Relaxed structures: P6422 TaSi2(10-10) on F-43m GaAs(110)

3 cells of TaSi2(10-10) on 4 of GaAs(110), with [1-21-3] along [1-10]; the film is strained by −0.4% and −3.2% in the plane and +0.8% along its normal. The learned potential PET-MAD placed the film on the substrate, for up to three pairs of terminations. DFT then relaxed up to 6 Å on each side of the interface, with the rest of the substrate held and the rest of the film rigid, and the same atoms of each slab alone.

The interface (48 As, 48 Ga, 54 Si and 27 Ta atoms), relaxed in r2SCAN+rVV10:
177
Lattice="7.9899 0 0 0 11.2994 0 0 0 50.4" pbc="T T F"
As 3.987 1.229 7.483
As 7.982 1.229 7.483
As 3.987 6.878 7.483
As 7.982 6.878 7.483
Ga 1.99 2.421 8.152
Ga 5.985 2.421 8.152
Ga 1.99 8.071 8.152
Ga 5.985 8.071 8.152
Ga 3.994 0.015 9.636
Ga 7.989 0.015 9.636
Ga 3.994 5.665 9.636
Ga 7.989 5.665 9.636
As 1.995 4.246 9.736
As 5.99 4.246 9.736
As 1.995 9.896 9.736
As 5.99 9.896 9.736
As 3.994 1.387 11.702
As 7.989 1.387 11.702
Ga 1.997 2.811 11.734
Ga 5.992 2.811 11.734
As 3.994 7.037 11.702
As 7.989 7.037 11.702
Ga 1.997 8.46 11.734
Ga 5.992 8.46 11.734
Ga 0 0 13.716
Ga 3.995 0 13.716
As 1.998 4.237 13.716
As 5.992 4.237 13.716
Ga 0 5.65 13.716
Ga 3.995 5.65 13.716
As 1.998 9.887 13.716
As 5.992 9.887 13.716
As 0 1.412 15.713
As 3.995 1.412 15.713
Ga 1.998 2.825 15.713
Ga 5.992 2.825 15.713
As 0 7.062 15.713
As 3.995 7.062 15.713
Ga 1.998 8.475 15.713
Ga 5.992 8.475 15.713
Ga 0 0 17.71
Ga 3.995 0 17.71
As 1.998 4.237 17.71
As 5.992 4.237 17.71
Ga 0 5.65 17.71
Ga 3.995 5.65 17.71
As 1.998 9.887 17.71
As 5.992 9.887 17.71
As 0 1.412 19.708
As 3.995 1.412 19.708
Ga 1.998 2.825 19.708
Ga 5.992 2.825 19.708
As 0 7.062 19.708
As 3.995 7.062 19.708
Ga 1.998 8.475 19.708
Ga 5.992 8.475 19.708
Ga 0 0 21.705
Ga 3.995 0 21.705
As 1.998 4.237 21.705
As 5.992 4.237 21.705
Ga 0 5.65 21.705
Ga 3.995 5.65 21.705
As 1.998 9.887 21.705
As 5.992 9.887 21.705
As 0 1.412 23.703
As 3.995 1.412 23.703
Ga 1.998 2.825 23.703
Ga 5.992 2.825 23.703
As 0 7.062 23.703
As 3.995 7.062 23.703
Ga 1.998 8.475 23.703
Ga 5.992 8.475 23.703
As 2.01 4.207 25.731
As 5.985 4.247 25.658
Ga 0.011 5.613 25.67
Ga 3.984 5.637 25.677
As 1.987 9.907 25.712
As 6.001 9.85 25.723
Ga 4.01 11.284 25.716
Ga 7.972 11.297 25.694
As 7.966 1.438 27.648
Ga 5.922 2.787 27.596
As 3.938 7.14 27.64
Ga 2.05 2.727 27.705
As 0.051 6.993 27.682
Ga 6.036 8.406 27.723
Ga 1.938 8.55 27.745
As 4.018 1.3 27.758
As 5.994 4.316 29.467
Ga 3.882 5.813 29.602
Ga 7.894 0.17 29.742
Ga 0.108 5.575 29.681
As 6.024 9.903 29.714
As 1.985 3.819 29.903
As 1.439 9.14 30.107
Ga 4.213 0.45 30.188
Ta 1.854 0.204 31.52
Ta 4.43 3.989 31.47
Ta 7.332 7.846 31.528
Si 5.607 1.819 31.936
Si 0.839 2.48 31.943
Si 3.455 6.231 32.073
Si 2.933 9.292 32.082
Si 0.294 5.647 32.153
Si 6.049 9.88 32.156
Si 5.861 5.902 32.593
Si 3.194 2.103 32.7
Si 0.567 9.662 32.818
Ta 7.408 0.601 33.428
Ta 7.004 3.664 33.437
Ta 2.111 4.349 33.513
Ta 1.641 7.427 33.518
Ta 4.753 8.073 33.498
Ta 4.308 11.202 33.493
Si 4.56 3.998 34.231
Si 1.858 0.25 34.255
Si 7.196 7.766 34.255
Si 5.657 1.839 34.852
Si 0.748 2.405 34.869
Si 0.34 5.6 34.909
Si 3.414 6.149 34.904
Si 3.01 9.379 34.897
Si 6.066 9.933 34.907
Ta 3.207 2.115 35.56
Ta 5.871 5.884 35.55
Ta 0.538 9.652 35.572
Si 7.434 0.606 36.168
Si 6.959 3.631 36.168
Si 2.118 4.355 36.194
Si 1.631 7.407 36.198
Si 4.778 8.123 36.197
Si 4.292 11.172 36.19
Si 1.871 0.235 36.876
Si 4.545 4 36.869
Si 7.199 7.763 36.885
Ta 5.659 1.791 37.633
Ta 0.749 2.44 37.636
Ta 0.333 5.557 37.633
Ta 3.413 6.207 37.636
Ta 2.996 9.324 37.633
Ta 6.076 9.973 37.636
Si 3.205 2.117 38.4
Si 5.868 5.884 38.4
Si 0.542 9.65 38.4
Si 7.415 0.512 39.032
Si 6.985 3.723 39.032
Si 2.088 4.279 39.032
Si 1.658 7.489 39.032
Si 4.751 8.045 39.032
Si 4.322 11.255 39.032
Ta 1.872 0.233 39.679
Ta 4.535 4 39.679
Ta 7.199 7.766 39.679
Si 5.603 1.733 40.316
Si 0.809 2.503 40.316
Si 0.277 5.5 40.316
Si 3.473 6.27 40.316
Si 2.94 9.266 40.316
Si 6.136 10.036 40.316
Si 3.205 2.116 41.126
Si 5.869 5.882 41.126
Si 0.542 9.649 41.126
Ta 7.441 0.618 41.741
Ta 6.962 3.615 41.742
Ta 2.115 4.384 41.741
Ta 1.635 7.381 41.742
Ta 4.778 8.15 41.741
Ta 4.299 11.147 41.742
Si 1.875 0.232 42.478
Si 4.538 3.998 42.478
Si 7.201 7.765 42.478
Si 5.368 1.783 42.961
Si 1.053 2.448 42.966
Si 0.042 5.55 42.961
Si 3.716 6.214 42.966
Si 2.705 9.316 42.961
Si 6.379 9.981 42.966

The strained slab of P6422 TaSi2(10-10) alone (54 Si and 27 Ta atoms), relaxed in r2SCAN+rVV10:
81
Lattice="7.9899 0 0 0 11.2994 0 0 0 25.6" pbc="T T F"
Ta 1.87 0.196 7.069
Ta 4.532 3.963 7.069
Ta 7.196 7.729 7.069
Si 5.78 1.865 7.431
Si 0.626 2.296 7.433
Si 0.454 5.632 7.429
Si 3.288 6.062 7.433
Si 3.118 9.398 7.429
Si 5.952 9.829 7.432
Si 3.201 2.08 8.146
Si 5.864 5.846 8.146
Si 0.538 9.613 8.146
Ta 7.379 0.477 8.947
Ta 7.014 3.684 8.947
Ta 2.052 4.243 8.947
Ta 1.687 7.45 8.947
Ta 4.715 8.01 8.946
Ta 4.351 11.216 8.947
Si 1.87 0.197 9.699
Si 4.533 3.964 9.7
Si 7.196 7.73 9.699
Si 5.678 1.835 10.333
Si 0.725 2.325 10.334
Si 0.352 5.602 10.333
Si 3.388 6.092 10.334
Si 3.015 9.368 10.333
Si 6.052 9.858 10.334
Ta 3.202 2.08 11.004
Ta 5.865 5.847 11.004
Ta 0.539 9.613 11.004
Si 7.429 0.552 11.657
Si 6.965 3.61 11.657
Si 2.103 4.318 11.657
Si 1.638 7.376 11.657
Si 4.766 8.085 11.657
Si 4.302 11.143 11.657
Si 1.87 0.198 12.339
Si 4.533 3.965 12.339
Si 7.197 7.731 12.339
Ta 5.657 1.757 13.096
Ta 0.747 2.406 13.099
Ta 0.33 5.523 13.096
Ta 3.41 6.172 13.099
Ta 2.993 9.29 13.096
Ta 6.073 9.939 13.099
Si 3.202 2.083 13.863
Si 5.865 5.849 13.863
Si 0.539 9.616 13.863
Si 7.412 0.478 14.494
Si 6.982 3.688 14.494
Si 2.085 4.244 14.494
Si 1.656 7.455 14.494
Si 4.749 8.011 14.494
Si 4.319 11.221 14.494
Ta 1.869 0.199 15.142
Ta 4.533 3.966 15.142
Ta 7.196 7.732 15.142
Si 5.601 1.699 15.778
Si 0.807 2.469 15.779
Si 0.274 5.465 15.778
Si 3.47 6.235 15.779
Si 2.938 9.232 15.778
Si 6.133 10.002 15.779
Si 3.203 2.081 16.589
Si 5.866 5.848 16.589
Si 0.539 9.614 16.589
Ta 7.439 0.583 17.203
Ta 6.959 3.58 17.205
Ta 2.112 4.35 17.203
Ta 1.633 7.346 17.205
Ta 4.776 8.116 17.203
Ta 4.296 11.113 17.205
Si 1.872 0.197 17.94
Si 4.535 3.964 17.94
Si 7.199 7.73 17.94
Si 5.366 1.749 18.424
Si 1.05 2.413 18.429
Si 0.039 5.516 18.424
Si 3.713 6.18 18.429
Si 2.703 9.282 18.424
Si 6.377 9.946 18.429

The interface (48 As, 48 Ga, 54 Si and 27 Ta atoms), relaxed in r2SCAN+rVV10:
177
Lattice="7.9899 0 0 0 11.2994 0 0 0 50.4" pbc="T T F"
As 3.987 1.229 7.385
As 7.982 1.229 7.385
As 3.987 6.878 7.385
As 7.982 6.878 7.385
Ga 1.99 2.421 8.054
Ga 5.985 2.421 8.054
Ga 1.99 8.071 8.054
Ga 5.985 8.071 8.054
Ga 3.994 0.015 9.538
Ga 7.989 0.015 9.538
Ga 3.994 5.665 9.538
Ga 7.989 5.665 9.538
As 1.995 4.246 9.638
As 5.99 4.246 9.638
As 1.995 9.896 9.638
As 5.99 9.896 9.638
As 3.994 1.387 11.604
As 7.989 1.387 11.604
Ga 1.997 2.811 11.636
Ga 5.992 2.811 11.636
As 3.994 7.037 11.604
As 7.989 7.037 11.604
Ga 1.997 8.46 11.636
Ga 5.992 8.46 11.636
Ga 0 0 13.618
Ga 3.995 0 13.618
As 1.998 4.237 13.618
As 5.992 4.237 13.618
Ga 0 5.65 13.618
Ga 3.995 5.65 13.618
As 1.998 9.887 13.618
As 5.992 9.887 13.618
As 0 1.412 15.615
As 3.995 1.412 15.615
Ga 1.998 2.825 15.615
Ga 5.992 2.825 15.615
As 0 7.062 15.615
As 3.995 7.062 15.615
Ga 1.998 8.475 15.615
Ga 5.992 8.475 15.615
Ga 0 0 17.612
Ga 3.995 0 17.612
As 1.998 4.237 17.612
As 5.992 4.237 17.612
Ga 0 5.65 17.612
Ga 3.995 5.65 17.612
As 1.998 9.887 17.612
As 5.992 9.887 17.612
As 0 1.412 19.61
As 3.995 1.412 19.61
Ga 1.998 2.825 19.61
Ga 5.992 2.825 19.61
As 0 7.062 19.61
As 3.995 7.062 19.61
Ga 1.998 8.475 19.61
Ga 5.992 8.475 19.61
Ga 0 0 21.608
Ga 3.995 0 21.608
As 1.998 4.237 21.608
As 5.992 4.237 21.608
Ga 0 5.65 21.608
Ga 3.995 5.65 21.608
As 1.998 9.887 21.608
As 5.992 9.887 21.608
As 0 1.412 23.605
As 3.995 1.412 23.605
Ga 1.998 2.825 23.605
Ga 5.992 2.825 23.605
As 0 7.062 23.605
As 3.995 7.062 23.605
Ga 1.998 8.475 23.605
Ga 5.992 8.475 23.605
As 6.021 4.287 25.546
As 2.02 4.296 25.559
Ga 0.018 5.692 25.606
Ga 4.021 5.675 25.584
As 1.974 9.839 25.62
As 5.986 9.855 25.625
Ga 3.975 11.248 25.608
Ga 7.987 11.272 25.618
Ga 6.009 2.748 27.396
Ga 2.038 2.813 27.459
As 4.025 1.418 27.551
As 0.059 1.453 27.563
As 3.99 7.043 27.604
Ga 1.999 8.429 27.637
As 7.967 7.011 27.676
Ga 6.002 8.477 27.666
As 5.772 3.983 29.437
As 2.23 10.17 29.362
As 6.171 10.207 29.448
Ga 3.892 5.53 29.503
As 1.837 4.028 29.566
Ga 7.804 5.447 29.583
Ga 0.239 0.276 29.745
Ga 4.162 0.43 29.853
Si 1.647 2.591 31.535
Si 5.101 2.839 31.479
Si 4.279 6.334 31.694
Si 7.662 6.433 31.722
Si 6.916 9.843 31.667
Si 2.288 9.934 31.686
Si 7.329 2.602 32.331
Si 1.998 6.346 32.412
Si 4.605 10.029 32.415
Ta 3.475 1.042 32.801
Ta 0.509 0.347 32.899
Ta 3.218 4.137 33.069
Ta 6.119 4.78 33.131
Ta 5.828 7.863 33.123
Ta 0.76 8.49 33.122
Si 5.969 0.636 33.607
Si 0.678 4.469 33.591
Si 3.297 8.194 33.714
Si 1.81 2.295 34.398
Si 4.855 2.77 34.428
Si 2.163 10.361 34.429
Si 4.445 6.083 34.498
Si 7.508 6.541 34.509
Si 7.102 9.861 34.464
Ta 7.328 2.548 35.062
Ta 1.981 6.32 35.145
Ta 4.637 10.086 35.123
Si 0.422 0.328 35.722
Si 3.559 1.022 35.72
Si 3.077 4.074 35.734
Si 6.217 4.766 35.762
Si 5.737 7.858 35.767
Si 0.892 8.56 35.755
Si 5.985 0.677 36.38
Si 0.648 4.426 36.398
Si 3.317 8.207 36.415
Ta 1.775 2.228 37.186
Ta 4.855 2.877 37.189
Ta 4.438 5.994 37.186
Ta 7.518 6.644 37.189
Ta 7.101 9.761 37.186
Ta 2.192 10.41 37.189
Si 7.311 2.555 37.949
Si 1.984 6.322 37.949
Si 4.647 10.088 37.949
Si 0.459 0.395 38.599
Si 3.507 0.947 38.6
Si 3.122 4.162 38.599
Si 6.17 4.714 38.6
Si 5.785 7.928 38.599
Si 0.844 8.48 38.6
Ta 5.979 0.669 39.224
Ta 0.652 4.436 39.224
Ta 3.315 8.202 39.224
Si 1.737 2.212 39.92
Si 4.893 2.895 39.923
Si 4.4 5.979 39.92
Si 7.556 6.661 39.923
Si 7.064 9.745 39.92
Si 2.23 10.428 39.923
Si 7.31 2.554 40.506
Si 1.984 6.32 40.506
Si 4.647 10.087 40.506
Ta 0.439 0.355 41.309
Ta 3.529 0.983 41.305
Ta 3.103 4.122 41.309
Ta 6.192 4.749 41.305
Ta 5.766 7.888 41.309
Ta 0.865 8.516 41.305
Si 5.975 0.673 42.078
Si 0.649 4.44 42.078
Si 3.312 8.206 42.078
Si 1.772 2.14 42.806
Si 4.881 2.949 42.798
Si 4.435 5.906 42.806
Si 7.544 6.716 42.798
Si 7.099 9.673 42.806
Si 2.218 10.482 42.798
Ta 7.321 2.544 43.118
Ta 1.994 6.311 43.118
Ta 4.658 10.077 43.118

The strained slab of P6422 TaSi2(10-10) alone (54 Si and 27 Ta atoms), relaxed in r2SCAN+rVV10:
81
Lattice="7.9899 0 0 0 11.2994 0 0 0 25.6" pbc="T T F"
Si 1.649 2.493 7.081
Si 5.013 2.603 7.083
Si 4.313 6.259 7.081
Si 7.676 6.369 7.083
Si 6.976 10.025 7.081
Si 2.349 10.135 7.083
Si 7.327 2.549 7.67
Si 2 6.315 7.67
Si 4.663 10.081 7.67
Ta 0.515 0.375 8.351
Ta 3.483 0.955 8.351
Ta 3.178 4.141 8.351
Ta 6.146 4.721 8.351
Ta 5.842 7.908 8.351
Ta 0.82 8.487 8.351
Si 5.994 0.666 9.005
Si 0.668 4.432 9.005
Si 3.331 8.198 9.005
Si 1.798 2.305 9.743
Si 4.863 2.791 9.744
Si 4.461 6.072 9.743
Si 7.526 6.558 9.744
Si 7.125 9.838 9.743
Si 2.2 10.324 9.744
Ta 7.326 2.548 10.436
Ta 1.999 6.315 10.436
Ta 4.662 10.081 10.436
Si 0.421 0.315 11.06
Si 3.577 1.014 11.06
Si 3.084 4.082 11.06
Si 6.24 4.781 11.06
Si 5.748 7.848 11.06
Si 0.914 8.547 11.06
Si 5.994 0.665 11.732
Si 0.668 4.432 11.732
Si 3.331 8.198 11.732
Ta 1.79 2.223 12.503
Ta 4.87 2.872 12.505
Ta 4.453 5.99 12.503
Ta 7.534 6.639 12.505
Ta 7.117 9.756 12.503
Ta 2.207 10.405 12.505
Si 7.326 2.55 13.265
Si 2 6.317 13.265
Si 4.663 10.083 13.265
Si 0.474 0.391 13.916
Si 3.522 0.942 13.916
Si 3.137 4.157 13.916
Si 6.186 4.709 13.916
Si 5.801 7.923 13.916
Si 0.859 8.475 13.916
Ta 5.994 0.665 14.54
Ta 0.667 4.431 14.54
Ta 3.331 8.197 14.54
Si 1.752 2.207 15.237
Si 4.908 2.89 15.239
Si 4.416 5.974 15.237
Si 7.572 6.657 15.239
Si 7.079 9.74 15.237
Si 2.245 10.423 15.239
Si 7.325 2.549 15.822
Si 1.999 6.316 15.822
Si 4.662 10.082 15.822
Ta 0.455 0.351 16.625
Ta 3.544 0.978 16.621
Ta 3.118 4.117 16.625
Ta 6.207 4.745 16.621
Ta 5.781 7.883 16.625
Ta 0.881 8.511 16.621
Si 5.991 0.669 17.394
Si 0.664 4.435 17.394
Si 3.327 8.201 17.394
Si 1.787 2.135 18.122
Si 4.896 2.944 18.114
Si 4.451 5.901 18.122
Si 7.56 6.711 18.114
Si 7.114 9.668 18.122
Si 2.233 10.477 18.114
Ta 7.336 2.539 18.435
Ta 2.01 6.306 18.435
Ta 4.673 10.072 18.435
